Relaxed surfaces of CuBiCl4 (I41/a)

Miller indices refer to the conventional cell with roughly a = 6.5 Å, c = 13.2 Å. A slab's termination, or an adsorbate's site, needn't be the most stable one. Unless it was free, the lattice is the bulk crystal's, which may come from another functional.

A (101) slab with CO added as an adsorbate (4 Bi, 1 C, 16 Cl, 4 Cu and 1 O atoms), relaxed in r2SCAN with the first 12 atoms held:
26
Lattice="6.4117 0 0 -3.2058 7.5107 0 0 0 25.5964" pbc="T T F"
Cl 0.089 3.083 5.929
Cu 5.02 1.901 7.124
Cl -0.723 6.089 7.08
Cl 2.608 7.297 7.519
Cl 2.912 2.092 7.709
Bi 1.228 4.448 7.871
Bi -1.719 7.387 9.296
Cl -0.029 2.73 9.404
Cl 3.685 4.945 9.743
Cl 0.505 6.025 10.229
Cu 4.704 3.26 10.932
Cl 3.043 1.8 11.349
Cl 0.182 0.23 11.77
Cu 1.58 6.423 12.245
Cl -0.488 3.531 12.817
Cl 2.704 4.635 13.263
Bi 1.633 2.181 13.694
Cl 0.203 6.959 14.032
Cl 0.351 0.173 15.28
Bi -1.543 4.89 15.358
Cl 3.787 2.381 15.645
Cu 4.575 0.111 15.955
Cl 0.698 3.719 16.012
C 1.12 7.07 17.658
Cl -2.005 5.297 17.75
O 1.059 6.786 18.751

A (101) slab with CO added as an adsorbate (4 Bi, 1 C, 16 Cl, 4 Cu and 1 O atoms), relaxed in r2SCAN with the first 12 atoms held:
26
Lattice="6.4117 0 0 -3.2058 7.5107 0 0 0 25.5964" pbc="T T F"
Cl 0.089 3.083 5.929
Cu 5.02 1.901 7.124
Cl -0.723 6.089 7.08
Cl 2.608 7.297 7.519
Cl 2.912 2.092 7.709
Bi 1.228 4.448 7.871
Bi -1.719 7.387 9.296
Cl -0.029 2.73 9.404
Cl 3.685 4.945 9.743
Cl 0.505 6.025 10.229
Cu 4.704 3.26 10.932
Cl 3.043 1.8 11.349
Cl 0.151 0.241 11.737
Cu 1.709 6.276 12.174
Cl -0.491 3.532 12.861
Cl 2.737 4.583 13.331
Cl 0.025 6.856 13.676
Bi 1.71 2.16 13.779
Bi -1.204 5.209 15.213
Cl -3.047 7.432 15.305
Cl 3.827 2.267 15.553
Cl 0.729 3.52 16.012
Cu 4.857 0.59 16.802
Cl -0.113 6.566 17.172
C 5.587 1.091 18.383
O -0.339 1.409 19.356

A (101) slab (4 Bi, 16 Cl and 4 Cu atoms), relaxed in r2SCAN with the first 12 atoms held:
24
Lattice="6.4117 0 0 -3.2058 7.5107 0 0 0 25.5964" pbc="T T F"
Cl 0.089 3.083 5.929
Cu 5.02 1.901 7.124
Cl -0.723 6.089 7.08
Cl 2.608 7.297 7.519
Cl 2.912 2.092 7.709
Bi 1.228 4.448 7.871
Bi -1.719 7.387 9.296
Cl -0.029 2.73 9.404
Cl 3.685 4.945 9.743
Cl 0.505 6.025 10.229
Cu 4.704 3.26 10.932
Cl 3.043 1.8 11.349
Cl 0.157 0.243 11.749
Cu 1.703 6.294 12.167
Cl -0.508 3.53 12.867
Cl 2.724 4.605 13.352
Cl 0.023 6.821 13.69
Bi 1.715 2.162 13.797
Bi -1.235 5.098 15.222
Cl -2.918 7.455 15.388
Cl 3.8 2.256 15.578
Cu 4.593 0.141 15.973
Cl 0.715 3.458 16.017
Cl -0.096 6.468 17.167

A (101) slab (4 Bi, 16 Cl and 4 Cu atoms), relaxed in HSE06+D4 with the first 12 atoms held:
24
Lattice="6.4117 0 0 -3.2058 7.5107 0 0 0 25.5964" pbc="T T F"
Cl 0.089 3.083 5.929
Cu 5.02 1.901 7.124
Cl -0.723 6.089 7.08
Cl 2.608 7.297 7.519
Cl 2.912 2.092 7.709
Bi 1.228 4.448 7.871
Bi -1.719 7.387 9.296
Cl -0.029 2.73 9.404
Cl 3.685 4.945 9.743
Cl 0.505 6.025 10.229
Cu 4.704 3.26 10.932
Cl 3.043 1.8 11.349
Cl 0.201 0.251 11.708
Cu 1.766 6.263 12.139
Cl -0.451 3.535 12.855
Cl 2.765 4.573 13.346
Cl 0.021 6.806 13.653
Bi 1.748 2.161 13.766
Bi -1.191 5.098 15.161
Cl -2.857 7.444 15.302
Cl 3.827 2.252 15.489
Cu 4.636 0.111 15.913
Cl 0.748 3.461 15.96
Cl -0.089 6.435 17.111

A (101) slab with CO added as an adsorbate (4 Bi, 1 C, 16 Cl, 4 Cu and 1 O atoms), relaxed in HSE06+D4 with the first 12 atoms held:
26
Lattice="6.4117 0 0 -3.2058 7.5107 0 0 0 25.5964" pbc="T T F"
Cl 0.089 3.083 5.929
Cu 5.02 1.901 7.124
Cl -0.723 6.089 7.08
Cl 2.608 7.297 7.519
Cl 2.912 2.092 7.709
Bi 1.228 4.448 7.871
Bi -1.719 7.387 9.296
Cl -0.029 2.73 9.404
Cl 3.685 4.945 9.743
Cl 0.505 6.025 10.229
Cu 4.704 3.26 10.932
Cl 3.043 1.8 11.349
Cl 0.198 0.252 11.701
Cu 1.761 6.266 12.155
Cl -0.443 3.543 12.851
Cl 2.774 4.553 13.321
Bi 1.737 2.16 13.743
Cl 0.04 6.854 13.662
Bi -1.182 5.195 15.139
Cl -2.984 7.408 15.2
Cl 3.84 2.263 15.477
Cl 0.751 3.522 15.961
Cu 4.849 0.529 16.674
Cl -0.146 6.531 17.122
C 5.702 1.035 18.242
O -0.152 1.344 19.168
